Relaxed structures from a DFT study of Al(hfac)(CH3) adsorbed on Cu(111)

They can include metastable forms and reference structures, such as a clean host or a free molecule. Learned potentials proposed many of the starting structures, and made any amorphous part.

A slab (AlC6Cu100F6H4O2), relaxed in rev-vdW-DF2 with the first 50 atoms held:
119
Lattice="12.7551 0 0 -6.3776 11.0463 0 0 0 25" pbc="T T F"
Cu 1.275 0.736 6
Cu 3.826 0.736 6
Cu 6.378 0.736 6
Cu 8.929 0.736 6
Cu 11.48 0.736 6
Cu 0 2.946 6
Cu 2.551 2.946 6
Cu 5.102 2.946 6
Cu 7.653 2.946 6
Cu 10.204 2.946 6
Cu -1.276 5.155 6
Cu 1.275 5.155 6
Cu 3.826 5.155 6
Cu 6.378 5.155 6
Cu 8.929 5.155 6
Cu -2.551 7.364 6
Cu 0 7.364 6
Cu 2.551 7.364 6
Cu 5.102 7.364 6
Cu 7.653 7.364 6
Cu -3.827 9.573 6
Cu -1.276 9.573 6
Cu 1.275 9.573 6
Cu 3.826 9.573 6
Cu 6.378 9.573 6
Cu 0 0 8.083
Cu 2.551 0 8.083
Cu 5.102 0 8.083
Cu 7.653 0 8.083
Cu 10.204 0 8.083
Cu -1.276 2.209 8.083
Cu 1.276 2.209 8.083
Cu 3.826 2.209 8.083
Cu 6.378 2.209 8.083
Cu 8.929 2.209 8.083
Cu -2.551 4.418 8.083
Cu 0 4.418 8.083
Cu 2.551 4.418 8.083
Cu 5.102 4.418 8.083
Cu 7.653 4.418 8.083
Cu -3.827 6.628 8.083
Cu -1.276 6.628 8.083
Cu 1.275 6.628 8.083
Cu 3.826 6.628 8.083
Cu 6.378 6.628 8.083
Cu -5.102 8.837 8.083
Cu -2.551 8.837 8.083
Cu 0 8.837 8.083
Cu 2.551 8.837 8.083
Cu 5.102 8.837 8.083
Cu 7.655 1.478 10.14
Cu 10.206 1.474 10.145
Cu -1.277 3.68 10.138
Cu 6.373 3.682 10.148
Cu 8.927 3.68 10.142
Cu 5.093 5.894 10.149
Cu 7.644 5.892 10.144
Cu 3.813 8.106 10.149
Cu 6.372 8.107 10.146
Cu -5.104 10.312 10.147
Cu -2.55 10.309 10.136
Cu 0.002 10.313 10.136
Cu 2.554 10.312 10.14
Cu 5.1 10.315 10.147
Cu 0.002 1.471 10.153
Cu 2.546 1.475 10.152
Cu 5.088 1.476 10.15
Cu 1.265 3.69 10.151
Cu 3.818 3.685 10.152
Cu -2.556 5.904 10.164
Cu -0.008 5.914 10.171
Cu 2.539 5.897 10.153
Cu -3.815 8.1 10.186
Cu -1.29 8.093 10.197
Cu 1.245 8.097 10.175
Cu 1.263 0.745 12.23
Cu 11.475 0.741 12.216
Cu 6.384 0.783 12.186
Cu 8.93 0.753 12.206
Cu -0.005 2.941 12.215
Cu 10.195 2.939 12.207
Cu 2.539 2.952 12.211
Cu 5.083 2.956 12.21
Cu 7.642 2.951 12.209
Cu -1.285 5.11 12.176
Cu 8.892 5.128 12.188
Cu 1.268 5.157 12.217
Cu 3.812 5.161 12.216
Cu 6.352 5.154 12.205
Cu 2.544 7.368 12.208
Cu 5.083 7.371 12.205
Cu 7.617 7.366 12.19
Cu -3.83 9.615 12.222
Cu -1.271 9.645 12.166
Cu 1.308 9.61 12.178
Cu 3.832 9.584 12.209
Cu 6.373 9.583 12.206
Cu 3.805 0.741 12.251
Cu -2.603 7.309 12.322
Cu -0.031 7.379 12.338
C -0.645 7.942 14.289
O -0.759 9.33 14.329
C -1.888 7.181 14.541
Al -2.278 10.315 14.477
H -1.771 6.106 14.686
C -3.083 7.739 14.972
F 1.644 8.142 15.004
F 7.352 7.172 15.086
O -3.381 9.015 15.073
F 0.685 6.182 15.23
H 5.02 1.507 15.342
F 8.786 5.527 15.281
C 0.466 7.522 15.256
C 4.18 0.852 15.617
H 3.254 1.443 15.561
C 8.583 6.84 15.551
F 0.128 7.842 16.536
H 4.321 0.522 16.66
F 8.549 6.978 16.896

A slab (AlC6Cu100F6H4O2), relaxed in rev-vdW-DF2 with the first 50 atoms held:
119
Lattice="12.7551 0 0 -6.3776 11.0463 0 0 0 25" pbc="T T F"
Cu 1.275 0.736 6
Cu 3.826 0.736 6
Cu 6.378 0.736 6
Cu 8.929 0.736 6
Cu 11.48 0.736 6
Cu 0 2.946 6
Cu 2.551 2.946 6
Cu 5.102 2.946 6
Cu 7.653 2.946 6
Cu 10.204 2.946 6
Cu -1.276 5.155 6
Cu 1.275 5.155 6
Cu 3.826 5.155 6
Cu 6.378 5.155 6
Cu 8.929 5.155 6
Cu -2.551 7.364 6
Cu 0 7.364 6
Cu 2.551 7.364 6
Cu 5.102 7.364 6
Cu 7.653 7.364 6
Cu -3.827 9.573 6
Cu -1.276 9.573 6
Cu 1.275 9.573 6
Cu 3.826 9.573 6
Cu 6.378 9.573 6
Cu 0 0 8.083
Cu 2.551 0 8.083
Cu 5.102 0 8.083
Cu 7.653 0 8.083
Cu 10.204 0 8.083
Cu -1.276 2.209 8.083
Cu 1.276 2.209 8.083
Cu 3.826 2.209 8.083
Cu 6.378 2.209 8.083
Cu 8.929 2.209 8.083
Cu -2.551 4.418 8.083
Cu 0 4.418 8.083
Cu 2.551 4.418 8.083
Cu 5.102 4.418 8.083
Cu 7.653 4.418 8.083
Cu -3.827 6.628 8.083
Cu -1.276 6.628 8.083
Cu 1.275 6.628 8.083
Cu 3.826 6.628 8.083
Cu 6.378 6.628 8.083
Cu -5.102 8.837 8.083
Cu -2.551 8.837 8.083
Cu 0 8.837 8.083
Cu 2.551 8.837 8.083
Cu 5.102 8.837 8.083
Cu -0.007 1.478 10.149
Cu 5.099 1.475 10.122
Cu 2.543 5.895 10.149
Cu 5.099 5.893 10.15
Cu -5.105 10.312 10.149
Cu 2.555 1.476 10.154
Cu 7.645 1.474 10.155
Cu 10.2 1.477 10.151
Cu -1.279 3.686 10.153
Cu 1.272 3.684 10.155
Cu 3.825 3.678 10.153
Cu 6.37 3.681 10.154
Cu 8.923 3.682 10.155
Cu -2.554 5.893 10.154
Cu -0.005 5.893 10.153
Cu 7.651 5.893 10.151
Cu -3.829 8.102 10.151
Cu -1.278 8.106 10.155
Cu 1.27 8.103 10.151
Cu 3.822 8.103 10.153
Cu 6.375 8.102 10.151
Cu -2.553 10.318 10.156
Cu -0.004 10.317 10.155
Cu 2.548 10.312 10.152
Cu 5.098 10.313 10.154
Cu 1.27 0.746 12.193
Cu 8.921 0.74 12.21
Cu 11.472 0.742 12.217
Cu 3.839 0.755 12.238
Cu 6.351 0.752 12.232
Cu 5.094 2.928 12.235
Cu -0.01 2.951 12.22
Cu 2.535 2.955 12.227
Cu 7.646 2.95 12.224
Cu 10.195 2.95 12.217
Cu -1.282 5.159 12.219
Cu 1.267 5.161 12.221
Cu 3.817 5.157 12.193
Cu 6.368 5.156 12.209
Cu 8.921 5.159 12.216
Cu -2.558 7.37 12.216
Cu -0.008 7.37 12.217
Cu 2.543 7.37 12.216
Cu 5.095 7.37 12.209
Cu 7.646 7.369 12.213
Cu -3.832 9.582 12.206
Cu -1.28 9.577 12.224
Cu 1.268 9.58 12.211
Cu 3.819 9.579 12.22
Cu 6.37 9.579 12.21
Al 5.284 1.444 14.491
O 3.713 0.706 15.2
O 4.906 3.135 15.21
H 7.728 1.236 15.295
F 4.561 5.777 15.329
H 0.571 10.685 15.296
F -4.932 10.379 15.369
C 6.787 0.706 15.512
C 2.676 1.371 15.546
C 2.588 2.763 15.648
C 3.742 3.546 15.55
F 0.304 1.153 15.773
F 2.446 5.537 15.829
H 1.647 3.224 15.934
C 1.477 0.519 15.997
C 3.68 5.016 16
H 6.57 0.812 16.589
F 1.573 0.285 17.33
F 3.983 5.09 17.32

A slab (AlC6Cu100F6H4O2), relaxed in rev-vdW-DF2 with the first 50 atoms held:
119
Lattice="12.7551 0 0 -6.3776 11.0463 0 0 0 25" pbc="T T F"
Cu 1.275 0.736 6
Cu 3.826 0.736 6
Cu 6.378 0.736 6
Cu 8.929 0.736 6
Cu 11.48 0.736 6
Cu 0 2.946 6
Cu 2.551 2.946 6
Cu 5.102 2.946 6
Cu 7.653 2.946 6
Cu 10.204 2.946 6
Cu -1.276 5.155 6
Cu 1.275 5.155 6
Cu 3.826 5.155 6
Cu 6.378 5.155 6
Cu 8.929 5.155 6
Cu -2.551 7.364 6
Cu 0 7.364 6
Cu 2.551 7.364 6
Cu 5.102 7.364 6
Cu 7.653 7.364 6
Cu -3.827 9.573 6
Cu -1.276 9.573 6
Cu 1.275 9.573 6
Cu 3.826 9.573 6
Cu 6.378 9.573 6
Cu 0 0 8.083
Cu 2.551 0 8.083
Cu 5.102 0 8.083
Cu 7.653 0 8.083
Cu 10.204 0 8.083
Cu -1.276 2.209 8.083
Cu 1.276 2.209 8.083
Cu 3.826 2.209 8.083
Cu 6.378 2.209 8.083
Cu 8.929 2.209 8.083
Cu -2.551 4.418 8.083
Cu 0 4.418 8.083
Cu 2.551 4.418 8.083
Cu 5.102 4.418 8.083
Cu 7.653 4.418 8.083
Cu -3.827 6.628 8.083
Cu -1.276 6.628 8.083
Cu 1.275 6.628 8.083
Cu 3.826 6.628 8.083
Cu 6.378 6.628 8.083
Cu -5.102 8.837 8.083
Cu -2.551 8.837 8.083
Cu 0 8.837 8.083
Cu 2.551 8.837 8.083
Cu 5.102 8.837 8.083
Cu 2.53 1.482 10.108
Cu 10.196 1.477 10.149
Cu -1.276 3.69 10.143
Cu 8.925 3.683 10.142
Cu -2.549 5.897 10.144
Cu -0.004 5.897 10.149
Cu 2.546 5.891 10.15
Cu 5.095 5.895 10.146
Cu 7.65 5.893 10.144
Cu -3.829 8.101 10.147
Cu 1.27 8.105 10.148
Cu -2.551 10.309 10.142
Cu 2.547 10.312 10.146
Cu -0.006 1.479 10.153
Cu 5.119 1.473 10.185
Cu 7.637 1.466 10.173
Cu 1.275 3.686 10.152
Cu 3.83 3.674 10.162
Cu 6.362 3.677 10.169
Cu -1.275 8.111 10.153
Cu 3.822 8.101 10.15
Cu 6.372 8.103 10.15
Cu -5.107 10.317 10.153
Cu -0.004 10.335 10.185
Cu 5.099 10.312 10.151
Cu 3.747 0.746 12.133
Cu 1.253 0.748 12.23
Cu 8.94 0.729 12.202
Cu 11.476 0.741 12.213
Cu 2.534 2.931 12.227
Cu -0.012 2.957 12.213
Cu 7.667 2.965 12.18
Cu 10.214 2.956 12.195
Cu -1.28 5.165 12.215
Cu 1.266 5.16 12.209
Cu 3.813 5.164 12.208
Cu 6.37 5.175 12.2
Cu 8.93 5.171 12.195
Cu -2.556 7.369 12.205
Cu -0.006 7.372 12.214
Cu 2.545 7.362 12.215
Cu 5.094 7.369 12.215
Cu 7.642 7.368 12.207
Cu -3.846 9.568 12.197
Cu -1.289 9.588 12.212
Cu 1.29 9.559 12.202
Cu 3.827 9.571 12.213
Cu 6.367 9.578 12.214
Cu 5.083 2.959 12.277
Cu 6.405 0.752 12.407
C 6.185 1.272 14.517
Al 3.462 1.996 14.476
O 5.261 2.273 14.567
F 7.898 2.937 14.806
C -0.576 10.96 14.857
H 0.226 10.239 15.011
O 3.442 0.295 15.108
F 8.487 0.839 15.075
C 7.465 1.719 15.225
F -3.218 8.623 15.192
C -1.866 10.586 15.178
H 2.57 4.275 15.289
H 1.315 3.026 15.459
C 2.392 3.223 15.559
F -1.088 8.368 15.631
C -2.139 9.21 15.771
F 7.237 1.834 16.558
H 2.675 3.083 16.616
F -2.409 9.314 17.095

A slab (AlC6Cu100F6H4O2), relaxed in rev-vdW-DF2 with the first 50 atoms held:
119
Lattice="12.7551 0 0 -6.3776 11.0463 0 0 0 25" pbc="T T F"
Cu 1.275 0.736 6
Cu 3.826 0.736 6
Cu 6.378 0.736 6
Cu 8.929 0.736 6
Cu 11.48 0.736 6
Cu 0 2.946 6
Cu 2.551 2.946 6
Cu 5.102 2.946 6
Cu 7.653 2.946 6
Cu 10.204 2.946 6
Cu -1.276 5.155 6
Cu 1.275 5.155 6
Cu 3.826 5.155 6
Cu 6.378 5.155 6
Cu 8.929 5.155 6
Cu -2.551 7.364 6
Cu 0 7.364 6
Cu 2.551 7.364 6
Cu 5.102 7.364 6
Cu 7.653 7.364 6
Cu -3.827 9.573 6
Cu -1.276 9.573 6
Cu 1.275 9.573 6
Cu 3.826 9.573 6
Cu 6.378 9.573 6
Cu 0 0 8.083
Cu 2.551 0 8.083
Cu 5.102 0 8.083
Cu 7.653 0 8.083
Cu 10.204 0 8.083
Cu -1.276 2.209 8.083
Cu 1.276 2.209 8.083
Cu 3.826 2.209 8.083
Cu 6.378 2.209 8.083
Cu 8.929 2.209 8.083
Cu -2.551 4.418 8.083
Cu 0 4.418 8.083
Cu 2.551 4.418 8.083
Cu 5.102 4.418 8.083
Cu 7.653 4.418 8.083
Cu -3.827 6.628 8.083
Cu -1.276 6.628 8.083
Cu 1.275 6.628 8.083
Cu 3.826 6.628 8.083
Cu 6.378 6.628 8.083
Cu -5.102 8.837 8.083
Cu -2.551 8.837 8.083
Cu 0 8.837 8.083
Cu 2.551 8.837 8.083
Cu 5.102 8.837 8.083
Cu 3.823 3.684 10.148
Cu 1.27 8.103 10.14
Cu 3.825 8.101 10.144
Cu 6.375 8.1 10.148
Cu -5.104 10.313 10.147
Cu 2.546 10.315 10.136
Cu -0.003 1.474 10.151
Cu 2.549 1.474 10.151
Cu 5.098 1.475 10.151
Cu 7.648 1.475 10.154
Cu 10.199 1.474 10.154
Cu -1.279 3.684 10.152
Cu 1.273 3.685 10.151
Cu 6.374 3.685 10.154
Cu 8.925 3.685 10.154
Cu -2.555 5.894 10.153
Cu -0.004 5.895 10.152
Cu 2.547 5.905 10.16
Cu 5.1 5.895 10.151
Cu 7.65 5.893 10.155
Cu -3.83 8.103 10.154
Cu -1.279 8.104 10.154
Cu -2.555 10.313 10.152
Cu 0.005 10.307 10.16
Cu 5.089 10.307 10.157
Cu 1.269 0.74 12.21
Cu 3.819 0.741 12.219
Cu 6.369 0.742 12.212
Cu 8.918 0.741 12.218
Cu 11.471 0.739 12.208
Cu -0.007 2.952 12.213
Cu 2.543 2.95 12.209
Cu 5.095 2.95 12.215
Cu 7.646 2.951 12.217
Cu 10.196 2.95 12.215
Cu -1.283 5.16 12.216
Cu 1.269 5.164 12.211
Cu 3.821 5.164 12.197
Cu 6.371 5.161 12.222
Cu 8.921 5.16 12.218
Cu -2.558 7.368 12.218
Cu -0.007 7.371 12.216
Cu 2.543 7.392 12.243
Cu 5.102 7.37 12.221
Cu 7.648 7.368 12.221
Cu -3.835 9.578 12.217
Cu -1.284 9.579 12.211
Cu 1.284 9.572 12.235
Cu 3.797 9.571 12.233
Cu 6.368 9.574 12.195
Al 2.417 8.983 14.489
O 2.847 7.306 15.207
O 3.965 9.769 15.2
F 3.271 4.675 15.313
H -0.033 9.128 15.29
H 0.708 10.742 15.3
F 12.573 0.162 15.362
C 4.025 6.928 15.538
C 5.024 9.135 15.539
C 0.894 9.678 15.51
C 5.155 7.746 15.632
F 5.38 4.974 15.807
F -5.367 9.421 15.77
H 6.112 7.312 15.911
C 4.132 5.46 15.983
C 6.197 10.021 15.99
H 1.112 9.571 16.587
F 3.835 5.373 17.304
F 6.091 10.254 17.323
